Relaxed point defects in Sc4C3 (I-43d)

Each is one defect in a periodic cell, named by the atoms that it adds and removes. Nearby atoms may have rearranged, and its site needn't be the most stable one. Unless it was free, the lattice is the bulk crystal's, which may come from another functional.

One interstitial Cu atom (C30CuSc40, net moment 1 μB), relaxed in r2SCAN with the lattice free:
71
Lattice="7.2848 0.0589 -7.2707 -0.0435 -7.2588 -7.2556 3.8386 25.4287 3.6269" pbc="T T T"
C 7.3 1.859 -11.837
Sc 6.924 -3.208 -11.265
Sc 7.641 -0.283 -11.224
C 5.492 -0.833 -10.899
Sc 5.812 1.472 -9.42
Sc 8.841 9.44 -9.404
C 6.446 3.614 -9.084
C 8.294 7.317 -9.031
C 8.428 14.601 -9.01
Sc 5.818 -1.475 -8.755
Sc 5.88 5.762 -8.707
Sc 8.879 12.408 -8.728
C 3.667 -1.817 -8.224
Sc 3.278 0.317 -7.619
Sc 4.04 3.283 -7.601
C 5.425 0.945 -7.255
C 9.299 17.295 -7.293
C 1.834 -4.556 -7.221
C 5.499 8.15 -7.242
Sc 7.07 17.772 -7.007
Sc 6.967 3.305 -6.91
Sc 7.687 7.598 -6.885
Sc 7.052 10.565 -6.874
Sc 7.798 14.9 -6.893
C 7.305 5.449 -6.381
C 7.436 12.742 -6.436
Sc 10.218 19.59 -5.992
Sc 2.123 -2.207 -5.776
Sc 2.233 5.076 -5.784
Sc 5.169 5.849 -5.788
Sc 5.403 13.172 -5.753
C 2.615 -0.084 -5.545
C 4.618 3.711 -5.478
C 2.756 7.26 -5.455
C 4.726 10.974 -5.454
C 10.362 21.846 -5.49
Cu 8.033 19.693 -5.392
Sc 5.085 1.54 -5.081
Sc 2.174 2.092 -5.137
Sc 5.173 8.778 -5.097
Sc 5.249 16.011 -5.089
Sc 9.499 16.791 -5.093
C 7.395 16.338 -4.457
Sc 7.026 11.266 -3.964
Sc 7.816 14.189 -3.927
Sc 6.905 18.395 -3.785
C 9.183 19.18 -3.774
Sc 7.824 21.557 -3.808
C 1.832 4.642 -3.623
C 5.647 13.646 -3.597
C 3.384 1.816 -3.328
Sc 3.955 3.966 -3.299
Sc 3.374 6.927 -3.304
Sc 4.056 11.252 -3.275
Sc 3.453 14.173 -3.287
Sc 4.062 18.495 -3.271
C 3.707 9.105 -2.773
C 3.788 16.332 -2.727
Sc 1.456 2.15 -2.161
Sc 5.947 15.913 -2.151
Sc 8.964 24.016 -2.169
C 0.879 0.002 -1.778
C 6.391 18.106 -1.716
Sc 1.543 5.089 -1.446
Sc 5.929 20.297 -1.411
C 3.747 12.688 -1.029
C 3.78 19.956 -0.909
Sc 3.375 14.845 -0.356
Sc 4.229 17.701 -0.437
C 1.92 10.049 -0.039
C 5.67 22.694 0.009
